Relaxed structures from a DFT study of the aqueous oxidation of the Ge-Si bond of GeH3-SiH3 (a cluster model of SiGe) by H2O2; 3 further explicit waters

They can include metastable forms and fragments. Learned potentials proposed many of the starting structures.

The reactants' complex (1 Ge, 14 H, 5 O and 1 Si atoms, singlet), relaxed in B3LYP-D4 in a continuum of water:
21
pbc="F F F"
Ge -1.143 -1.919 -0.068
Si -0.339 -1.897 -2.319
O 1.292 1.912 -1.372
O -0.121 1.645 -1.495
O 0.246 0.606 2.454
O -1.026 2.521 0.889
O 2.085 0.087 0.443
H -0.036 -2.381 0.903
H -1.628 -0.528 0.377
H -2.326 -2.902 0.062
H 0.993 -1.249 -2.406
H -0.211 -3.294 -2.813
H -1.288 -1.175 -3.206
H 1.602 1.192 -0.754
H 0.585 0.838 3.334
H -0.349 -0.147 2.6
H 1.979 -0.839 0.179
H -0.586 1.901 1.516
H -0.487 2.018 -0.646
H 1.457 0.21 1.192
H -0.697 3.4 1.13

The products' complex (1 Ge, 14 H, 5 O and 1 Si atoms, singlet), relaxed in B3LYP-D4 in a continuum of water:
21
pbc="F F F"
Ge -1.058 2.142 0.193
Si -1.685 -0.529 1.807
O -0.139 -0.95 -2.123
O -0.713 0.671 1.228
O 0.893 -2.466 -0.061
O 1.958 -0.091 0.846
O 1.953 0.832 -1.799
H -2.077 2.985 0.974
H -1.622 1.62 -1.136
H 0.308 2.818 0.049
H -2.782 0.041 2.631
H -0.848 -1.421 2.642
H -2.287 -1.306 0.693
H -0.939 -0.524 -1.778
H 1.172 0.257 -1.992
H 1.579 -3.078 -0.367
H 0.156 -1.557 -1.401
H 1.065 0.234 1.094
H 1.382 -1.698 0.327
H 2.088 0.287 -0.055
H 1.595 1.732 -1.769

An intermediate (1 Ge, 14 H, 5 O and 1 Si atoms, singlet), relaxed in B3LYP-D4 in a continuum of water:
21
pbc="F F F"
Ge -1.017 -1.898 0.774
Si -0.234 -0.25 2.348
O 0.878 2.079 1.001
O 0.316 0.775 0.679
O -1.207 1.267 -1.399
O 2.071 -0.184 -1.034
O 0.532 0.351 -2.923
H -0.653 -1.742 -0.721
H -2.564 -1.991 0.835
H -0.505 -3.298 1.203
H 1.205 -0.216 2.738
H -0.723 -1.081 3.555
H -1.035 0.973 2.664
H 0.128 2.536 1.424
H -0.71 1.078 -0.538
H -1.999 0.707 -1.376
H -0.27 0.764 -2.352
H 2.175 -1.14 -0.906
H 1.453 0.126 -0.299
H 1.255 0.09 -2.189
H 0.904 1.054 -3.483
